Relaxed structures from a DFT study of these cases:
- the reaction Sn* + Htfac(g) → Sn(tfac)* + H* (on O) (tfac = trifluoroacetylacetonate) at a top Sn atom (originally bonded to 5 O) on bare rutile SnO2(110)
- a top Sn atom (originally bonded to 5 O) carrying 1 tfac (the surface has 1 H on its O atoms; tfac = trifluoroacetylacetonate) on bare rutile SnO2(110)

They can include metastable forms and reference structures, such as a clean host or a free molecule. Learned potentials proposed many of the starting structures, and made any amorphous part.

A slab (C5F3H5O98Sn48), relaxed in r2SCAN+rVV10 with the first 72 atoms held:
159
Lattice="11.7086 0 0 4.0184 10.9974 0 0 0 32.5" pbc="T T F"
O 7.163 0.916 6
O 9.784 2.749 6
O 12.405 4.582 6
O 3.318 6.415 6
O 5.939 8.248 6
O 8.56 10.081 6
Sn 5.852 0 7.164
Sn 8.473 1.833 7.164
Sn 11.095 3.666 7.164
Sn 13.716 5.498 7.164
Sn 4.628 7.331 7.164
Sn 7.25 9.164 7.164
O 9.682 0.104 7.285
O 4.644 1.728 7.286
O 12.303 1.937 7.285
O 7.265 3.561 7.286
O 3.216 3.77 7.285
O 9.886 5.394 7.286
O 5.837 5.603 7.285
O 12.507 7.226 7.286
O 8.458 7.436 7.285
O 3.42 9.059 7.286
O 11.079 9.269 7.285
O 6.041 10.892 7.286
Sn 11.706 0 7.57
Sn 2.619 1.833 7.57
Sn 5.24 3.666 7.57
Sn 7.861 5.498 7.57
Sn 10.482 7.331 7.57
Sn 13.104 9.164 7.57
O 7.163 0.916 8.616
O 9.784 2.749 8.616
O 12.405 4.582 8.616
O 3.318 6.415 8.616
O 5.939 8.248 8.616
O 8.56 10.08 8.616
O 11.706 0 9.556
O 2.619 1.833 9.556
O 5.24 3.666 9.556
O 7.861 5.499 9.556
O 10.482 7.332 9.556
O 13.103 9.165 9.556
Sn 7.163 0.916 10.634
Sn 9.784 2.749 10.634
Sn 12.405 4.582 10.634
Sn 3.317 6.415 10.634
Sn 5.939 8.248 10.634
Sn 8.56 10.081 10.634
O 9.226 0.756 10.745
O 5.099 1.077 10.744
O 11.847 2.589 10.745
O 7.72 2.91 10.744
O 2.76 4.421 10.745
O 10.341 4.743 10.744
O 5.381 6.254 10.745
O 12.962 6.576 10.744
O 8.002 8.087 10.745
O 3.875 8.409 10.744
O 10.623 9.92 10.745
O 6.496 10.242 10.744
Sn 1.308 0.916 10.898
Sn 3.929 2.749 10.898
Sn 6.551 4.582 10.898
Sn 9.172 6.415 10.898
Sn 11.793 8.248 10.898
Sn 14.414 10.081 10.898
O 11.706 0 12.166
O 2.619 1.833 12.166
O 5.24 3.666 12.166
O 7.861 5.498 12.166
O 10.482 7.331 12.166
O 13.104 9.164 12.166
O 7.171 0.937 12.722
O 9.806 2.754 12.744
O 12.391 4.563 12.742
O 3.306 6.396 12.719
O 5.934 8.259 12.716
O 8.554 10.091 12.716
Sn 5.86 0.004 13.972
Sn 8.489 1.846 14.02
Sn 13.697 5.488 14.011
Sn 4.622 7.329 13.97
Sn 7.25 9.165 13.985
O 9.64 0.154 14.134
O 7.305 3.515 14.138
Sn 11.092 3.665 14.081
O 5.798 5.665 14.117
O 12.542 7.177 14.147
O 8.415 7.499 14.127
O 3.453 8.997 14.118
O 11.039 9.328 14.124
O 4.679 1.673 14.153
Sn 2.622 1.83 14.243
O 12.279 1.981 14.187
Sn 5.248 3.672 14.221
O 3.179 3.813 14.168
O 9.918 5.349 14.165
Sn 10.481 7.336 14.243
Sn 13.1 9.165 14.246
O 6.083 10.84 14.156
Sn 15.715 10.99 14.225
Sn 7.86 5.504 14.25
O 7.144 0.906 15.323
O 3.336 6.42 15.314
O 5.936 8.253 15.329
O 8.562 10.082 15.324
O 9.768 2.728 15.389
O 12.425 4.599 15.377
O 5.271 3.69 16.23
O 4.008 10.905 16.232
O 2.672 1.776 16.306
O 7.81 5.563 16.268
O 10.444 7.406 16.259
O 13.094 9.172 16.267
Sn 7.157 0.924 17.306
Sn 3.33 6.41 17.292
Sn 5.933 8.26 17.31
Sn 8.566 10.072 17.301
O 11.849 2.605 17.388
Sn 12.394 4.589 17.428
O 10.36 4.713 17.414
Sn 9.791 2.747 17.452
O 7.716 2.852 17.51
O 2.757 4.462 17.515
O 13.037 6.55 17.54
O 9.165 0.78 17.561
Sn 1.234 0.891 17.573
O 5.103 1.029 17.62
Sn 3.98 2.798 17.59
O 5.354 6.315 17.621
O 7.95 8.15 17.645
O 3.916 8.357 17.616
O 10.576 9.988 17.63
O 6.538 10.221 17.612
Sn 6.571 4.583 17.716
Sn 9.185 6.4 17.681
Sn 11.798 8.243 17.686
Sn 14.382 10.074 17.73
O 0.007 0.019 18.849
O 2.593 1.857 18.889
O 5.208 3.676 18.856
O 7.914 5.449 18.889
O 10.513 7.289 18.866
O 13.095 9.131 18.901
O 9.901 2.821 19.533
O 12.387 4.431 19.508
H 2.192 2.411 19.572
H 12.857 6.904 20.331
C 9.666 3.702 20.419
C 11.741 5.096 20.403
F 7.453 2.834 20.504
C 10.449 4.767 20.833
C 12.482 6.199 21.077
C 8.4 3.41 21.249
H 10.03 5.387 21.612
H 13.351 5.772 21.587
F 7.882 4.495 21.826
H 11.867 6.737 21.794
F 8.723 2.542 22.231

A slab (C5F3H5O98Sn48), relaxed in r2SCAN+rVV10 with the first 72 atoms held:
159
Lattice="11.7086 0 0 4.0184 10.9974 0 0 0 32.5" pbc="T T F"
O 7.163 0.916 6
O 9.784 2.749 6
O 12.405 4.582 6
O 3.318 6.415 6
O 5.939 8.248 6
O 8.56 10.081 6
Sn 5.852 0 7.164
Sn 8.473 1.833 7.164
Sn 11.095 3.666 7.164
Sn 13.716 5.498 7.164
Sn 4.628 7.331 7.164
Sn 7.25 9.164 7.164
O 9.682 0.104 7.285
O 4.644 1.728 7.286
O 12.303 1.937 7.285
O 7.265 3.561 7.286
O 3.216 3.77 7.285
O 9.886 5.394 7.286
O 5.837 5.603 7.285
O 12.507 7.226 7.286
O 8.458 7.436 7.285
O 3.42 9.059 7.286
O 11.079 9.269 7.285
O 6.041 10.892 7.286
Sn 11.706 0 7.57
Sn 2.619 1.833 7.57
Sn 5.24 3.666 7.57
Sn 7.861 5.498 7.57
Sn 10.482 7.331 7.57
Sn 13.104 9.164 7.57
O 7.163 0.916 8.616
O 9.784 2.749 8.616
O 12.405 4.582 8.616
O 3.318 6.415 8.616
O 5.939 8.248 8.616
O 8.56 10.08 8.616
O 11.706 0 9.556
O 2.619 1.833 9.556
O 5.24 3.666 9.556
O 7.861 5.499 9.556
O 10.482 7.332 9.556
O 13.103 9.165 9.556
Sn 7.163 0.916 10.634
Sn 9.784 2.749 10.634
Sn 12.405 4.582 10.634
Sn 3.317 6.415 10.634
Sn 5.939 8.248 10.634
Sn 8.56 10.081 10.634
O 9.226 0.756 10.745
O 5.099 1.077 10.744
O 11.847 2.589 10.745
O 7.72 2.91 10.744
O 2.76 4.421 10.745
O 10.341 4.743 10.744
O 5.381 6.254 10.745
O 12.962 6.576 10.744
O 8.002 8.087 10.745
O 3.875 8.409 10.744
O 10.623 9.92 10.745
O 6.496 10.242 10.744
Sn 1.308 0.916 10.898
Sn 3.929 2.749 10.898
Sn 6.551 4.582 10.898
Sn 9.172 6.415 10.898
Sn 11.793 8.248 10.898
Sn 14.414 10.081 10.898
O 11.706 0 12.166
O 2.619 1.833 12.166
O 5.24 3.666 12.166
O 7.861 5.498 12.166
O 10.482 7.331 12.166
O 13.104 9.164 12.166
O 7.172 0.939 12.719
O 9.792 2.773 12.745
O 12.392 4.565 12.744
O 3.306 6.397 12.718
O 5.944 8.24 12.716
O 8.554 10.091 12.717
Sn 5.858 0.005 13.969
Sn 8.492 1.847 14.015
Sn 13.695 5.487 14.013
Sn 4.621 7.329 13.968
Sn 7.249 9.166 13.987
O 9.645 0.157 14.138
Sn 11.094 3.665 14.089
O 5.794 5.653 14.148
O 12.543 7.179 14.147
O 8.42 7.502 14.119
O 3.457 8.999 14.127
O 11.04 9.33 14.123
O 6.078 10.829 14.122
O 4.687 1.68 14.153
Sn 2.612 1.826 14.225
O 12.265 1.981 14.152
O 7.29 3.514 14.176
Sn 5.237 3.668 14.24
O 3.186 3.818 14.166
O 9.922 5.351 14.157
Sn 7.866 5.508 14.221
Sn 10.485 7.338 14.245
Sn 13.103 9.168 14.244
Sn 15.721 10.993 14.254
O 7.149 0.903 15.312
O 3.337 6.419 15.308
O 5.94 8.24 15.326
O 8.562 10.089 15.33
O 9.756 2.736 15.391
O 12.433 4.592 15.388
O 2.639 1.756 16.232
O 7.838 5.583 16.23
O 5.226 3.674 16.308
O 10.451 7.406 16.261
O 13.098 9.181 16.262
O 4.037 10.928 16.269
Sn 7.176 0.899 17.285
Sn 3.319 6.419 17.283
Sn 5.944 8.247 17.307
Sn 8.553 10.088 17.312
O 11.834 2.611 17.404
O 10.354 4.723 17.406
Sn 9.791 2.756 17.454
O 7.691 2.85 17.519
O 2.78 4.477 17.547
Sn 12.402 4.574 17.451
O 13.029 6.547 17.518
O 9.168 0.79 17.56
O 5.145 1.049 17.631
Sn 3.864 2.717 17.597
Sn 6.608 4.609 17.582
O 5.354 6.285 17.602
O 7.966 8.138 17.635
O 3.929 8.34 17.622
O 10.568 9.977 17.625
O 6.536 10.188 17.614
Sn 1.271 0.921 17.709
Sn 9.202 6.411 17.689
Sn 11.806 8.244 17.683
Sn 14.404 10.081 17.719
O 7.881 5.438 18.848
O 2.626 1.843 18.854
O 5.201 3.727 18.886
O 10.52 7.298 18.877
O 13.106 9.137 18.887
O 15.714 10.991 18.891
O 9.854 2.826 19.535
O 12.314 4.556 19.519
H 5.533 3.318 19.694
C 9.605 3.714 20.414
C 11.64 5.179 20.406
H 12.845 6.935 20.413
F 7.402 2.785 20.485
C 10.35 4.797 20.829
C 12.333 6.286 21.126
C 8.347 3.397 21.244
H 9.91 5.402 21.608
H 11.65 6.88 21.727
F 7.777 4.464 21.803
H 13.093 5.845 21.779
F 8.663 2.535 22.223

A slab (C5F3H5O98Sn48), relaxed in r2SCAN+rVV10 with the first 72 atoms held:
159
Lattice="11.7086 0 0 4.0184 10.9974 0 0 0 32.5" pbc="T T F"
O 7.163 0.916 6
O 9.784 2.749 6
O 12.405 4.582 6
O 3.318 6.415 6
O 5.939 8.248 6
O 8.56 10.081 6
Sn 5.852 0 7.164
Sn 8.473 1.833 7.164
Sn 11.095 3.666 7.164
Sn 13.716 5.498 7.164
Sn 4.628 7.331 7.164
Sn 7.25 9.164 7.164
O 9.682 0.104 7.285
O 4.644 1.728 7.286
O 12.303 1.937 7.285
O 7.265 3.561 7.286
O 3.216 3.77 7.285
O 9.886 5.394 7.286
O 5.837 5.603 7.285
O 12.507 7.226 7.286
O 8.458 7.436 7.285
O 3.42 9.059 7.286
O 11.079 9.269 7.285
O 6.041 10.892 7.286
Sn 11.706 0 7.57
Sn 2.619 1.833 7.57
Sn 5.24 3.666 7.57
Sn 7.861 5.498 7.57
Sn 10.482 7.331 7.57
Sn 13.104 9.164 7.57
O 7.163 0.916 8.616
O 9.784 2.749 8.616
O 12.405 4.582 8.616
O 3.318 6.415 8.616
O 5.939 8.248 8.616
O 8.56 10.08 8.616
O 11.706 0 9.556
O 2.619 1.833 9.556
O 5.24 3.666 9.556
O 7.861 5.499 9.556
O 10.482 7.332 9.556
O 13.103 9.165 9.556
Sn 7.163 0.916 10.634
Sn 9.784 2.749 10.634
Sn 12.405 4.582 10.634
Sn 3.317 6.415 10.634
Sn 5.939 8.248 10.634
Sn 8.56 10.081 10.634
O 9.226 0.756 10.745
O 5.099 1.077 10.744
O 11.847 2.589 10.745
O 7.72 2.91 10.744
O 2.76 4.421 10.745
O 10.341 4.743 10.744
O 5.381 6.254 10.745
O 12.962 6.576 10.744
O 8.002 8.087 10.745
O 3.875 8.409 10.744
O 10.623 9.92 10.745
O 6.496 10.242 10.744
Sn 1.308 0.916 10.898
Sn 3.929 2.749 10.898
Sn 6.551 4.582 10.898
Sn 9.172 6.415 10.898
Sn 11.793 8.248 10.898
Sn 14.414 10.081 10.898
O 11.706 0 12.166
O 2.619 1.833 12.166
O 5.24 3.666 12.166
O 7.861 5.498 12.166
O 10.482 7.331 12.166
O 13.104 9.164 12.166
O 7.184 0.92 12.719
O 9.804 2.755 12.744
O 12.379 4.583 12.744
O 3.293 6.416 12.718
O 5.931 8.259 12.716
O 8.567 10.073 12.717
Sn 5.858 0.005 13.969
Sn 8.49 1.848 14.014
Sn 13.697 5.486 14.013
Sn 4.621 7.329 13.968
Sn 7.249 9.166 13.988
O 4.688 1.671 14.126
O 12.275 1.989 14.148
O 7.299 3.511 14.147
Sn 11.094 3.666 14.089
O 3.179 3.823 14.136
O 5.792 5.662 14.12
O 8.41 7.495 14.118
O 6.088 10.836 14.123
Sn 0.006 0.006 14.223
O 9.645 0.147 14.169
Sn 5.238 3.667 14.243
O 9.911 5.345 14.161
Sn 7.852 5.501 14.249
O 12.541 7.187 14.177
Sn 10.472 7.329 14.222
O 3.45 9.004 14.154
Sn 13.103 9.166 14.24
O 11.047 9.326 14.151
Sn 2.625 1.835 14.251
O 7.156 0.893 15.312
O 3.331 6.427 15.309
O 5.933 8.249 15.327
O 8.572 10.074 15.331
O 9.767 2.72 15.389
O 12.421 4.612 15.388
O 10.408 7.386 16.233
O 4.073 10.963 16.229
O 2.672 1.789 16.264
O 5.23 3.674 16.258
O 7.793 5.564 16.266
O 13.1 9.172 16.314
Sn 7.148 0.937 17.286
Sn 3.328 6.406 17.284
Sn 5.934 8.261 17.308
Sn 8.558 10.08 17.313
O 11.831 2.613 17.388
Sn 12.394 4.582 17.45
O 10.352 4.727 17.408
Sn 9.793 2.752 17.451
O 7.727 2.851 17.491
O 2.741 4.495 17.53
O 13.026 6.591 17.544
O 9.154 0.755 17.586
O 5.136 1.01 17.616
O 5.344 6.335 17.631
O 7.965 8.144 17.641
Sn 11.74 8.205 17.586
O 3.886 8.367 17.596
O 10.607 9.97 17.646
Sn 14.466 10.132 17.592
O 6.529 10.191 17.611
Sn 1.311 0.957 17.706
Sn 3.92 2.767 17.706
Sn 6.543 4.569 17.698
Sn 9.156 6.384 17.694
O 11.687 0.002 18.85
O 2.62 1.848 18.885
O 5.226 3.681 18.876
O 7.883 5.437 18.886
O 10.514 7.307 18.853
O 13.141 9.111 18.905
O 9.891 2.789 19.525
O 12.303 4.546 19.516
H 12.847 9.568 19.7
C 9.62 3.651 20.424
C 11.628 5.141 20.419
F 7.457 2.666 20.496
H 12.97 6.788 20.481
C 10.348 4.743 20.848
C 8.374 3.283 21.25
C 12.312 6.245 21.158
H 9.905 5.327 21.642
H 11.599 6.923 21.621
F 7.797 4.328 21.843
H 12.931 5.798 21.943
F 8.744 2.415 22.218
